Relaxed structures from a DFT study of BuSH adsorbed on bare RuAl(110)

They can include metastable forms and reference structures, such as a clean host or a free molecule. Learned potentials proposed many of the starting structures, and made any amorphous part.

A slab (Al32C4H10Ru32S), relaxed in r2SCAN+rVV10 with the first 32 atoms held:
79
Lattice="11.9071 0 0 -5.9535 8.4196 0 0 0 27" pbc="T T F"
Al 1.488 0 5
Al 4.465 0 5
Al 7.442 0 5
Al 10.419 0 5
Ru 0 2.105 5
Ru 2.977 2.105 5
Ru 5.954 2.105 5
Ru 8.93 2.105 5
Al -1.488 4.21 5
Al 1.488 4.21 5
Al 4.465 4.21 5
Al 7.442 4.21 5
Ru -2.977 6.315 5
Ru 0 6.315 5
Ru 2.977 6.315 5
Ru 5.954 6.315 5
Ru 0 0 7.105
Ru 2.977 0 7.105
Ru 5.954 0 7.105
Ru 8.93 0 7.105
Al -1.488 2.105 7.105
Al 1.488 2.105 7.105
Al 4.465 2.105 7.105
Al 7.442 2.105 7.105
Ru -2.977 4.21 7.105
Ru 0 4.21 7.105
Ru 2.977 4.21 7.105
Ru 5.954 4.21 7.105
Al -4.465 6.315 7.105
Al -1.488 6.315 7.105
Al 1.488 6.315 7.105
Al 4.465 6.315 7.105
Al 1.49 0.001 9.184
Al 10.412 0 9.248
Ru 0.008 2.101 9.184
Ru 2.98 2.105 9.193
Ru 5.954 2.099 9.196
Ru 8.918 2.105 9.181
Al -1.477 4.218 9.194
Al 1.48 4.212 9.203
Al 4.469 4.204 9.184
Al 7.434 4.211 9.184
Ru -2.98 6.314 9.195
Ru 0.001 6.319 9.198
Ru 2.973 6.315 9.188
Ru 5.959 6.322 9.188
Al -1.491 8.418 9.195
Al 1.496 8.416 9.184
Al -1.497 2.172 11.172
Al 4.467 6.263 11.214
Ru 2.943 0.003 11.284
Al 1.471 2.103 11.278
Al 4.472 2.063 11.298
Al 7.463 2.105 11.302
Ru -2.996 4.242 11.265
Ru 0.003 4.23 11.342
Ru 2.991 4.182 11.279
Ru 5.957 4.186 11.284
Al 1.516 6.307 11.292
Al 7.412 6.325 11.306
Al -1.49 6.352 11.289
Ru 0.042 8.415 11.276
Ru 8.947 0.001 11.438
Ru 11.876 0.009 11.42
S 10.428 0.071 13.199
H 0.406 4.118 13.534
H 10.038 2.28 13.882
H 0.663 1.667 14.057
H 4.523 7.49 14.122
H -1.248 4.327 14.188
C 10.482 1.448 14.434
C -0.193 4.282 14.461
H 0.091 5.267 14.833
C -0.021 1.766 14.909
H 9.797 1.17 15.239
C 0.113 3.183 15.474
H 0.3 1.03 15.652
H 1.139 3.3 15.833
H -0.537 3.306 16.348

A slab (Al32C4H10Ru32S), relaxed in r2SCAN+rVV10 with the first 32 atoms held:
79
Lattice="11.9071 0 0 -5.9535 8.4196 0 0 0 27" pbc="T T F"
Al 1.488 0 5
Al 4.465 0 5
Al 7.442 0 5
Al 10.419 0 5
Ru 0 2.105 5
Ru 2.977 2.105 5
Ru 5.954 2.105 5
Ru 8.93 2.105 5
Al -1.488 4.21 5
Al 1.488 4.21 5
Al 4.465 4.21 5
Al 7.442 4.21 5
Ru -2.977 6.315 5
Ru 0 6.315 5
Ru 2.977 6.315 5
Ru 5.954 6.315 5
Ru 0 0 7.105
Ru 2.977 0 7.105
Ru 5.954 0 7.105
Ru 8.93 0 7.105
Al -1.488 2.105 7.105
Al 1.488 2.105 7.105
Al 4.465 2.105 7.105
Al 7.442 2.105 7.105
Ru -2.977 4.21 7.105
Ru 0 4.21 7.105
Ru 2.977 4.21 7.105
Ru 5.954 4.21 7.105
Al -4.465 6.315 7.105
Al -1.488 6.315 7.105
Al 1.488 6.315 7.105
Al 4.465 6.315 7.105
Al 7.449 0 9.184
Al 10.415 0.006 9.184
Ru -0.003 2.105 9.193
Ru 2.969 2.109 9.184
Ru 5.966 2.106 9.182
Ru 8.93 2.112 9.196
Al -1.485 4.212 9.195
Al 1.487 4.21 9.184
Al 4.472 4.21 9.248
Al 7.435 4.214 9.184
Ru -2.977 6.311 9.198
Ru 0.003 6.316 9.195
Ru 2.971 6.308 9.188
Ru 5.958 6.314 9.188
Al -4.457 8.418 9.203
Al -1.5 8.412 9.194
Al 4.474 2.039 11.173
Al 4.463 6.368 11.214
Ru -0.013 0.029 11.28
Ru 8.927 0.024 11.284
Al -1.495 2.147 11.298
Al 1.506 2.108 11.278
Al 7.421 2.106 11.302
Ru 0.034 4.208 11.284
Ru 8.889 4.215 11.276
Al -1.487 6.279 11.289
Al 1.518 6.305 11.306
Al 7.415 6.323 11.293
Ru -2.98 8.4 11.341
Ru 0.019 8.389 11.266
Ru 3.009 4.202 11.42
Ru 5.937 4.21 11.438
S 4.456 4.143 13.199
H 2.573 0.099 13.553
H 4.845 1.936 13.884
H 2.315 2.55 14.07
H 4.409 5.146 14.12
H -1.726 8.31 14.203
C 4.405 2.77 14.437
C -2.78 8.357 14.479
C 3.003 2.454 14.919
H -3.063 7.372 14.855
H 5.094 3.048 15.238
C 2.873 1.039 15.491
H 2.686 3.193 15.66
H 1.849 0.923 15.856
H 3.528 0.92 16.361

A slab (Al32C4H10Ru32S), relaxed in r2SCAN+rVV10 with the first 32 atoms held:
79
Lattice="11.9071 0 0 -5.9535 8.4196 0 0 0 27" pbc="T T F"
Al 1.488 0 5
Al 4.465 0 5
Al 7.442 0 5
Al 10.419 0 5
Ru 0 2.105 5
Ru 2.977 2.105 5
Ru 5.954 2.105 5
Ru 8.93 2.105 5
Al -1.488 4.21 5
Al 1.488 4.21 5
Al 4.465 4.21 5
Al 7.442 4.21 5
Ru -2.977 6.315 5
Ru 0 6.315 5
Ru 2.977 6.315 5
Ru 5.954 6.315 5
Ru 0 0 7.105
Ru 2.977 0 7.105
Ru 5.954 0 7.105
Ru 8.93 0 7.105
Al -1.488 2.105 7.105
Al 1.488 2.105 7.105
Al 4.465 2.105 7.105
Al 7.442 2.105 7.105
Ru -2.977 4.21 7.105
Ru 0 4.21 7.105
Ru 2.977 4.21 7.105
Ru 5.954 4.21 7.105
Al -4.465 6.315 7.105
Al -1.488 6.315 7.105
Al 1.488 6.315 7.105
Al 4.465 6.315 7.105
Al 1.483 0.004 9.184
Al 4.467 0.002 9.196
Al 7.441 0.001 9.184
Al 10.424 0.001 9.249
Ru 0.005 2.103 9.189
Ru 2.977 2.102 9.198
Ru 5.955 2.105 9.196
Ru 8.925 2.099 9.189
Al -1.491 4.216 9.185
Al 1.494 4.209 9.197
Al 4.457 4.202 9.192
Al 7.447 4.209 9.184
Ru -2.977 6.321 9.196
Ru -0.003 6.316 9.193
Ru 2.968 6.319 9.182
Ru 5.966 6.316 9.182
Al -1.49 2.159 11.216
Al 4.471 6.25 11.171
Ru 2.937 0.005 11.278
Al 1.462 2.11 11.294
Al 4.467 2.071 11.295
Al 7.469 2.098 11.305
Ru -2.982 4.234 11.283
Ru -0.007 4.238 11.28
Ru 2.975 4.189 11.323
Ru 5.969 4.182 11.273
Al 1.507 6.32 11.279
Al 7.42 6.316 11.302
Al -1.494 6.355 11.3
Ru 0.033 8.418 11.284
Ru 3.005 8.412 11.423
Ru 5.935 8.417 11.436
S 4.456 8.342 13.196
H 3.3 4.352 13.744
H 4.694 6.099 13.836
H 10.377 0.92 14.124
H 1.581 4.532 14.149
H 2.264 6.971 14.352
C 4.408 6.974 14.429
C 2.568 4.337 14.575
H 2.572 3.32 14.969
C 3.054 6.788 15.089
H 5.21 7.17 15.143
C 2.905 5.367 15.649
H 2.927 7.532 15.881
H 3.822 5.082 16.175
H 2.108 5.364 16.398

A slab (Al32C4H10Ru32S), relaxed in r2SCAN+rVV10 with the first 32 atoms held:
79
Lattice="11.9071 0 0 -5.9535 8.4196 0 0 0 27" pbc="T T F"
Al 1.488 0 5
Al 4.465 0 5
Al 7.442 0 5
Al 10.419 0 5
Ru 0 2.105 5
Ru 2.977 2.105 5
Ru 5.954 2.105 5
Ru 8.93 2.105 5
Al -1.488 4.21 5
Al 1.488 4.21 5
Al 4.465 4.21 5
Al 7.442 4.21 5
Ru -2.977 6.315 5
Ru 0 6.315 5
Ru 2.977 6.315 5
Ru 5.954 6.315 5
Ru 0 0 7.105
Ru 2.977 0 7.105
Ru 5.954 0 7.105
Ru 8.93 0 7.105
Al -1.488 2.105 7.105
Al 1.488 2.105 7.105
Al 4.465 2.105 7.105
Al 7.442 2.105 7.105
Ru -2.977 4.21 7.105
Ru 0 4.21 7.105
Ru 2.977 4.21 7.105
Ru 5.954 4.21 7.105
Al -4.465 6.315 7.105
Al -1.488 6.315 7.105
Al 1.488 6.315 7.105
Al 4.465 6.315 7.105
Al 1.486 0.005 9.181
Al 4.459 0.004 9.247
Al 7.458 0.004 9.203
Al 10.411 0.004 9.199
Ru -0.001 2.11 9.191
Ru 2.974 2.104 9.189
Ru 5.956 2.094 9.195
Ru 8.93 2.115 9.188
Al -1.484 4.21 9.189
Al 1.484 4.209 9.198
Al 4.471 4.214 9.185
Al 7.435 4.213 9.189
Ru -2.986 6.322 9.185
Ru 0.006 6.328 9.187
Ru 2.982 6.311 9.187
Ru 5.956 6.319 9.19
Al 4.465 2.126 11.239
Al -1.493 6.26 11.191
Al 1.49 6.269 11.244
Ru 0.026 0.006 11.271
Al 1.509 2.101 11.286
Al 7.424 2.102 11.276
Al 10.416 2.071 11.282
Ru -0.01 4.183 11.319
Ru 3 4.21 11.277
Ru 5.951 4.215 11.286
Ru 8.918 4.186 11.272
Al -4.462 6.315 11.297
Al 4.472 6.346 11.292
Ru 2.953 8.417 11.341
Ru -2.965 8.397 11.437
Ru -0.016 8.385 11.476
H 1.486 7.975 12.333
S -1.525 8.214 13.229
H 0.006 4.52 13.363
H -1.99 5.867 13.625
H 0.643 6.785 14.146
C -1.512 6.647 14.236
H 2.291 4.836 14.335
C 0.136 4.727 14.462
H 1.677 3.22 14.695
C -0.119 6.214 14.688
H -0.639 4.122 14.944
C 1.523 4.283 14.886
H -2.184 6.855 15.071
H 0.023 6.447 15.748
H 1.679 4.466 15.952

A slab (Al32C4H10Ru32S), relaxed in r2SCAN+rVV10 with the first 32 atoms held:
79
Lattice="11.9071 0 0 -5.9535 8.4196 0 0 0 27" pbc="T T F"
Al 1.488 0 5
Al 4.465 0 5
Al 7.442 0 5
Al 10.419 0 5
Ru 0 2.105 5
Ru 2.977 2.105 5
Ru 5.954 2.105 5
Ru 8.93 2.105 5
Al -1.488 4.21 5
Al 1.488 4.21 5
Al 4.465 4.21 5
Al 7.442 4.21 5
Ru -2.977 6.315 5
Ru 0 6.315 5
Ru 2.977 6.315 5
Ru 5.954 6.315 5
Ru 0 0 7.105
Ru 2.977 0 7.105
Ru 5.954 0 7.105
Ru 8.93 0 7.105
Al -1.488 2.105 7.105
Al 1.488 2.105 7.105
Al 4.465 2.105 7.105
Al 7.442 2.105 7.105
Ru -2.977 4.21 7.105
Ru 0 4.21 7.105
Ru 2.977 4.21 7.105
Ru 5.954 4.21 7.105
Al -4.465 6.315 7.105
Al -1.488 6.315 7.105
Al 1.488 6.315 7.105
Al 4.465 6.315 7.105
Ru 0.001 2.105 9.193
Ru 2.974 2.105 9.186
Ru 5.947 2.099 9.183
Ru 8.94 2.093 9.189
Al -1.485 4.211 9.188
Al 1.487 4.206 9.183
Al 4.466 4.208 9.199
Al 7.441 4.21 9.189
Ru -2.976 6.312 9.187
Ru -0.004 6.322 9.19
Ru 2.977 6.322 9.194
Ru 5.955 6.305 9.192
Al -4.472 8.417 9.201
Al -1.495 8.419 9.177
Al 1.488 8.418 9.246
Al 4.479 8.413 9.206
Al 7.442 2.163 11.192
Al 1.483 6.295 11.239
Al -1.492 2.142 11.267
Al 1.491 2.069 11.292
Al 4.462 2.114 11.274
Ru -2.968 4.242 11.276
Ru 0.01 4.209 11.284
Ru 2.955 4.204 11.277
Ru 5.958 4.232 11.315
Al -4.464 6.349 11.283
Al -1.463 6.329 11.288
Al 4.447 6.306 11.271
Ru -2.948 8.415 11.273
Ru 5.925 8.418 11.343
Ru 5.965 0.041 11.421
Ru 8.913 0.02 11.487
H 10.409 0.421 12.361
S 7.38 0.196 13.225
H 5.923 3.922 13.359
H 7.89 2.534 13.636
H 5.24 1.655 14.091
C 7.392 1.757 14.237
H 3.615 3.624 14.286
C 5.769 3.7 14.452
C 5.996 2.208 14.663
H 4.247 5.227 14.674
C 4.381 4.16 14.856
H 6.545 4.287 14.953
H 8.045 1.536 15.083
H 5.823 1.96 15.715
H 4.204 3.969 15.918

A slab (Al32C4H10Ru32S), relaxed in rev-vdW-DF2 with the first 32 atoms held:
79
Lattice="11.9714 0 0 -5.9857 8.465 0 0 0 27.1458" pbc="T T F"
Al 1.496 0 5.027
Al 4.489 0 5.027
Al 7.482 0 5.027
Al 10.475 0 5.027
Ru 0 2.116 5.027
Ru 2.993 2.116 5.027
Ru 5.986 2.116 5.027
Ru 8.978 2.116 5.027
Al -1.496 4.233 5.027
Al 1.496 4.233 5.027
Al 4.489 4.233 5.027
Al 7.482 4.233 5.027
Ru -2.993 6.349 5.027
Ru 0 6.349 5.027
Ru 2.993 6.349 5.027
Ru 5.986 6.349 5.027
Ru 0 0 7.143
Ru 2.993 0 7.143
Ru 5.986 0 7.143
Ru 8.978 0 7.143
Al -1.496 2.116 7.143
Al 1.496 2.116 7.143
Al 4.489 2.116 7.143
Al 7.482 2.116 7.143
Ru -2.993 4.233 7.143
Ru 0 4.233 7.143
Ru 2.993 4.233 7.143
Ru 5.986 4.233 7.143
Al -4.489 6.349 7.143
Al -1.496 6.349 7.143
Al 1.496 6.349 7.143
Al 4.489 6.349 7.143
Al 1.49 0.001 9.235
Ru 0.009 2.112 9.23
Ru 2.995 2.113 9.242
Ru 5.986 2.108 9.246
Ru 8.966 2.114 9.228
Al -1.488 4.242 9.233
Al 1.491 4.234 9.238
Al 4.492 4.226 9.226
Al 7.477 4.233 9.224
Ru -2.996 6.352 9.246
Ru 0.001 6.355 9.248
Ru 2.988 6.351 9.235
Ru 5.993 6.356 9.235
Al -1.498 8.464 9.238
Al 1.509 8.462 9.237
Al 10.47 0 9.293
Al -1.504 2.196 11.244
Ru 2.965 0.002 11.326
Ru 2.996 4.202 11.322
Ru 5.996 4.203 11.322
Ru -3.016 4.267 11.311
Al 4.493 6.28 11.284
Ru 0.031 8.461 11.321
Al 1.475 2.109 11.362
Al 4.494 2.082 11.384
Al 7.509 2.108 11.387
Ru 0.011 4.26 11.362
Al -1.5 6.379 11.378
Al 1.528 6.352 11.381
Al 7.448 6.363 11.394
Ru 9.007 0.001 11.477
Ru 11.933 0.009 11.463
S 10.486 0.054 13.276
H 0.331 4.164 13.738
H 10.113 2.278 13.968
H 0.668 1.676 14.141
H 4.551 7.505 14.207
C 10.547 1.433 14.526
H -1.289 4.335 14.477
C -0.216 4.274 14.708
C -0.015 1.731 15.009
H 0.087 5.245 15.127
H 9.849 1.155 15.331
H 0.315 0.95 15.713
C 0.125 3.12 15.652
H 1.168 3.223 15.993
H -0.505 3.185 16.556

A slab (Al32C4H10Ru32S), relaxed in vdW-DF2 with the first 32 atoms held:
79
Lattice="12.2309 0 0 -6.1155 8.6486 0 0 0 27.7344" pbc="T T F"
Al 1.528 0 5.136
Al 4.586 0 5.136
Al 7.644 0 5.136
Al 10.702 0 5.136
Ru 0 2.162 5.136
Ru 3.058 2.162 5.136
Ru 6.116 2.162 5.136
Ru 9.173 2.162 5.136
Al -1.529 4.324 5.136
Al 1.529 4.324 5.136
Al 4.586 4.324 5.136
Al 7.644 4.324 5.136
Ru -3.058 6.487 5.136
Ru 0 6.487 5.136
Ru 3.058 6.487 5.136
Ru 6.116 6.487 5.136
Ru 0 0 7.298
Ru 3.058 0 7.298
Ru 6.116 0 7.298
Ru 9.173 0 7.298
Al -1.528 2.162 7.298
Al 1.529 2.162 7.298
Al 4.586 2.162 7.298
Al 7.644 2.162 7.298
Ru -3.058 4.324 7.298
Ru 0 4.324 7.298
Ru 3.058 4.324 7.298
Ru 6.116 4.324 7.298
Al -4.586 6.487 7.298
Al -1.528 6.487 7.298
Al 1.529 6.487 7.298
Al 4.586 6.487 7.298
Al 1.517 0 9.443
Ru 0.009 2.154 9.426
Ru 3.06 2.155 9.441
Ru 6.116 2.153 9.443
Ru 9.163 2.154 9.427
Al -1.527 4.333 9.425
Al 1.529 4.324 9.424
Al 4.587 4.316 9.427
Al 7.643 4.324 9.422
Ru -3.059 6.493 9.444
Ru 0.001 6.494 9.445
Ru 3.051 6.494 9.432
Ru 6.124 6.496 9.43
Al -1.529 8.648 9.433
Al 1.544 8.646 9.45
Al 10.7 0 9.499
Al -1.532 2.266 11.482
Al 4.59 6.387 11.505
Ru 3.043 0.003 11.575
Al 1.5 2.142 11.61
Al 4.588 2.143 11.628
Al 7.675 2.14 11.627
Ru 3.038 4.292 11.575
Ru 6.136 4.29 11.57
Ru -3.081 4.36 11.569
Ru 0.022 4.36 11.576
Al -1.533 6.505 11.63
Al 1.563 6.509 11.628
Al 7.61 6.509 11.632
Ru 0.011 8.646 11.577
Ru 9.216 0.004 11.724
Ru 12.184 0.004 11.718
S 10.732 0.009 13.687
H 10.605 2.257 14.484
H 4.671 7.605 14.561
H 0.791 1.423 14.833
C 10.875 1.346 15.02
H 1.059 3.978 14.956
H -0.67 4.202 15.218
C 0.046 1.42 15.635
C 0.278 4.001 15.723
H 10.099 1.128 15.756
H 0.225 0.519 16.231
H 0.482 4.847 16.383
C 0.248 2.679 16.519
H 1.196 2.562 17.053
H -0.535 2.722 17.284

A slab (Al32C4H10Ru32S), relaxed in rev-vdW-DF2 with the first 32 atoms held:
79
Lattice="11.9714 0 0 -5.9857 8.465 0 0 0 27.1458" pbc="T T F"
Al 1.496 0 5.027
Al 4.489 0 5.027
Al 7.482 0 5.027
Al 10.475 0 5.027
Ru 0 2.116 5.027
Ru 2.993 2.116 5.027
Ru 5.986 2.116 5.027
Ru 8.978 2.116 5.027
Al -1.496 4.233 5.027
Al 1.496 4.233 5.027
Al 4.489 4.233 5.027
Al 7.482 4.233 5.027
Ru -2.993 6.349 5.027
Ru 0 6.349 5.027
Ru 2.993 6.349 5.027
Ru 5.986 6.349 5.027
Ru 0 0 7.143
Ru 2.993 0 7.143
Ru 5.986 0 7.143
Ru 8.978 0 7.143
Al -1.496 2.116 7.143
Al 1.496 2.116 7.143
Al 4.489 2.116 7.143
Al 7.482 2.116 7.143
Ru -2.993 4.233 7.143
Ru 0 4.233 7.143
Ru 2.993 4.233 7.143
Ru 5.986 4.233 7.143
Al -4.489 6.349 7.143
Al -1.496 6.349 7.143
Al 1.496 6.349 7.143
Al 4.489 6.349 7.143
Ru 0.001 2.116 9.241
Ru 2.99 2.115 9.237
Ru 5.979 2.108 9.229
Ru 8.99 2.103 9.234
Al -1.494 4.236 9.23
Al 1.493 4.23 9.222
Al 4.493 4.23 9.241
Al 7.481 4.235 9.23
Ru 5.987 6.341 9.24
Ru -2.993 6.35 9.237
Ru -0.004 6.358 9.237
Ru 2.995 6.356 9.239
Al -4.498 8.464 9.246
Al -1.497 8.464 9.227
Al 1.498 8.462 9.296
Al 4.497 8.458 9.254
Al -1.507 2.159 11.347
Al 7.487 2.177 11.259
Ru 0.01 4.228 11.322
Ru 2.969 4.215 11.312
Ru -2.984 4.269 11.315
Al 1.495 6.319 11.31
Ru -2.963 8.461 11.317
Al 1.492 2.075 11.382
Al 4.495 2.122 11.362
Ru 5.992 4.255 11.354
Al 4.466 6.331 11.352
Al -4.491 6.387 11.368
Al -1.467 6.365 11.375
Ru 5.945 8.461 11.384
Ru 6.008 0.036 11.469
Ru 8.962 0.012 11.542
H 10.464 0.397 12.438
S 7.422 0.16 13.306
H 5.958 3.945 13.448
H 7.938 2.519 13.673
H 5.28 1.672 14.146
C 7.442 1.747 14.297
H 3.67 3.683 14.467
C 5.842 3.711 14.554
C 6.049 2.207 14.735
H 4.358 5.277 14.853
C 4.477 4.196 15.017
H 6.654 4.28 15.038
H 8.112 1.54 15.144
H 5.871 1.934 15.789
H 4.335 3.996 16.091

A slab (Al32C4H10Ru32S), relaxed in vdW-DF2 with the first 32 atoms held:
79
Lattice="12.2309 0 0 -6.1155 8.6486 0 0 0 27.7344" pbc="T T F"
Al 1.528 0 5.136
Al 4.586 0 5.136
Al 7.644 0 5.136
Al 10.702 0 5.136
Ru 0 2.162 5.136
Ru 3.058 2.162 5.136
Ru 6.116 2.162 5.136
Ru 9.173 2.162 5.136
Al -1.529 4.324 5.136
Al 1.529 4.324 5.136
Al 4.586 4.324 5.136
Al 7.644 4.324 5.136
Ru -3.058 6.487 5.136
Ru 0 6.487 5.136
Ru 3.058 6.487 5.136
Ru 6.116 6.487 5.136
Ru 0 0 7.298
Ru 3.058 0 7.298
Ru 6.116 0 7.298
Ru 9.173 0 7.298
Al -1.528 2.162 7.298
Al 1.529 2.162 7.298
Al 4.586 2.162 7.298
Al 7.644 2.162 7.298
Ru -3.058 4.324 7.298
Ru 0 4.324 7.298
Ru 3.058 4.324 7.298
Ru 6.116 4.324 7.298
Al -4.586 6.487 7.298
Al -1.528 6.487 7.298
Al 1.529 6.487 7.298
Al 4.586 6.487 7.298
Al 1.517 0.002 9.446
Al 4.589 0 9.43
Ru 9.185 2.139 9.438
Ru 0 2.162 9.442
Ru 3.057 2.159 9.438
Ru 6.107 2.15 9.427
Al -1.53 4.33 9.428
Al 1.529 4.322 9.421
Al 4.584 4.322 9.426
Al 7.649 4.326 9.419
Ru -3.058 6.493 9.435
Ru -0.006 6.501 9.432
Ru 3.062 6.505 9.434
Ru 6.117 6.484 9.433
Al 7.643 0 9.515
Al 4.599 8.644 9.454
Al 7.644 2.245 11.496
Al 1.536 6.428 11.524
Al 1.527 2.121 11.628
Al -1.548 2.223 11.585
Al 4.604 2.155 11.625
Ru 0.009 4.319 11.568
Ru 3.054 4.299 11.561
Ru -3.061 4.367 11.569
Ru 6.112 4.35 11.559
Al -4.597 6.53 11.618
Al -1.498 6.504 11.618
Al 4.561 6.468 11.596
Ru -3.029 8.643 11.564
Ru 6.068 8.644 11.64
Ru 6.157 0.026 11.748
Ru 9.153 0.006 11.822
H 10.681 0.53 12.674
S 7.594 0.004 13.69
H 8.05 2.377 14.166
H 5.516 1.889 14.516
C 7.635 1.564 14.768
H 6.589 4.07 15.157
C 6.255 1.939 15.323
H 4.121 3.763 15.55
H 8.348 1.329 15.561
C 6.235 3.365 15.92
H 5.944 1.207 16.076
C 4.827 3.782 16.386
H 6.941 3.429 16.756
H 4.832 4.794 16.797
H 4.451 3.106 17.158
